Relaxed point defects in Hf2N4C (P-3m1)

Each is one defect in a periodic cell, named by the atoms that it adds and removes. Nearby atoms may have rearranged, and its site needn't be the most stable one. Unless it was free, the lattice is the bulk crystal's, which may come from another functional.

One C vacancy (C8Hf18N36, charge -4), loosely relaxed in r2SCAN:
62
Lattice="5.2721 -3.0438 -8.0402 0 6.0877 -8.0402 5.2721 3.0438 8.0402" pbc="T T T"
N 5.273 3.04 -13.774
N 5.274 3.049 -10.357
Hf 5.27 1.185 -9.376
Hf 3.663 3.985 -9.37
Hf 6.88 3.979 -9.375
N 5.277 -1.034 -8.923
N 1.743 5.078 -8.934
N 8.809 5.082 -8.93
N 3.418 1.981 -8.804
N 7.125 1.978 -8.809
N 5.276 5.19 -8.803
N 5.267 1.034 -7.158
N 7.005 4.047 -7.155
N 3.533 4.051 -7.147
Hf 5.275 -1.18 -6.706
Hf 3.513 2.027 -6.73
Hf 7.021 2.028 -6.735
Hf 1.616 5.145 -6.71
Hf 5.273 5.076 -6.731
Hf 8.932 5.15 -6.707
N 7.064 -0.052 -5.247
N 3.458 -0.034 -5.245
N 1.69 3.023 -5.248
N 5.273 3.038 -5.227
N 8.841 3.026 -5.247
N 3.512 6.167 -5.243
N 7.022 6.153 -5.248
C 3.526 -0.017 -4.019
C 7.016 -0.026 -4.02
C 5.28 3.036 -4.005
C 1.746 3.06 -4.022
C 8.802 3.069 -4.021
C 3.507 6.096 -4.018
C 7.037 6.08 -4.023
N 3.583 0.02 -2.793
N 6.977 0.017 -2.794
N 5.289 3.034 -2.779
N 1.814 3.077 -2.796
N 8.754 3.095 -2.794
N 3.523 6.022 -2.792
N 7.033 6.008 -2.797
Hf 1.758 1.015 -1.312
Hf 5.275 1.048 -1.311
Hf 8.796 1.015 -1.307
Hf 3.533 4.046 -1.308
Hf 7.007 4.047 -1.31
Hf 5.273 7.099 -1.311
N 3.544 2.045 -0.874
N 7.012 2.043 -0.874
N 5.272 5.036 -0.87
N 1.854 1.062 0.763
N 8.694 1.065 0.767
N 5.27 6.988 0.763
N 5.273 1.051 0.868
N 3.533 4.043 0.872
N 7 4.042 0.873
Hf 3.538 2.039 1.308
Hf 7.012 2.039 1.307
Hf 5.27 5.04 1.309
N 5.255 3.053 2.776
C 5.265 3.052 4.003
N 5.272 3.049 5.226

Hf in place of one N atom (C9Hf19N35, charge -2, atomic moments summing to 0.6 μB), loosely relaxed in r2SCAN:
63
Lattice="5.2721 -3.0438 -8.0402 0 6.0877 -8.0402 5.2721 3.0438 8.0402" pbc="T T T"
Hf 5.275 1.071 -12.906
C 5.263 2.765 -11.759
N 5.286 3.569 -10.796
Hf 5.253 1.009 -9.904
Hf 6.958 4.041 -9.393
Hf 3.596 4.066 -9.394
N 5.281 -0.9 -8.965
N 3.616 1.996 -8.999
N 6.918 1.974 -8.992
N 1.765 5.07 -8.978
N 8.78 5.098 -8.974
N 5.29 5.138 -8.789
N 3.555 4.029 -7.24
N 7.014 4.028 -7.231
N 5.264 1.083 -6.851
Hf 1.864 5.106 -6.889
Hf 8.696 5.139 -6.88
Hf 5.291 -0.92 -6.846
Hf 3.496 2.045 -6.687
Hf 7.042 2.038 -6.694
Hf 5.279 5.081 -6.682
N 3.493 6.074 -5.3
N 7.062 6.073 -5.308
N 7.202 -0.074 -5.192
N 3.277 0.003 -5.167
N 1.852 3.007 -5.171
N 5.266 3.291 -5.152
N 8.722 2.933 -5.144
C 3.488 6.08 -4.07
C 7.044 6.069 -4.076
C 3.434 0.003 -3.954
C 7.086 -0.015 -3.972
C 1.601 3.129 -3.859
C 5.275 3.128 -3.94
C 8.973 3.106 -3.843
N 7.003 6.08 -2.852
N 2.174 2.767 -2.75
N 3.511 6.098 -2.844
N 3.583 0.006 -2.732
N 6.981 0.042 -2.749
N 8.401 2.805 -2.714
N 5.285 2.97 -2.719
Hf 1.791 1.09 -1.375
Hf 8.76 1.108 -1.37
Hf 3.437 3.997 -1.373
Hf 7.094 4.008 -1.365
Hf 5.279 1.029 -1.28
Hf 5.269 7.113 -1.35
N 5.26 5.083 -0.931
N 3.542 1.989 -0.741
N 7.015 2.002 -0.731
N 1.717 1.03 0.846
N 3.47 4.052 0.788
N 7.047 4.079 0.787
N 5.278 1.036 0.944
N 8.834 1.066 0.861
N 5.262 7.126 0.9
Hf 5.253 4.997 1.146
Hf 3.507 2.03 1.365
Hf 7.036 2.056 1.371
N 5.258 3.113 2.743
C 5.273 3.115 3.972
N 5.291 3.098 5.199
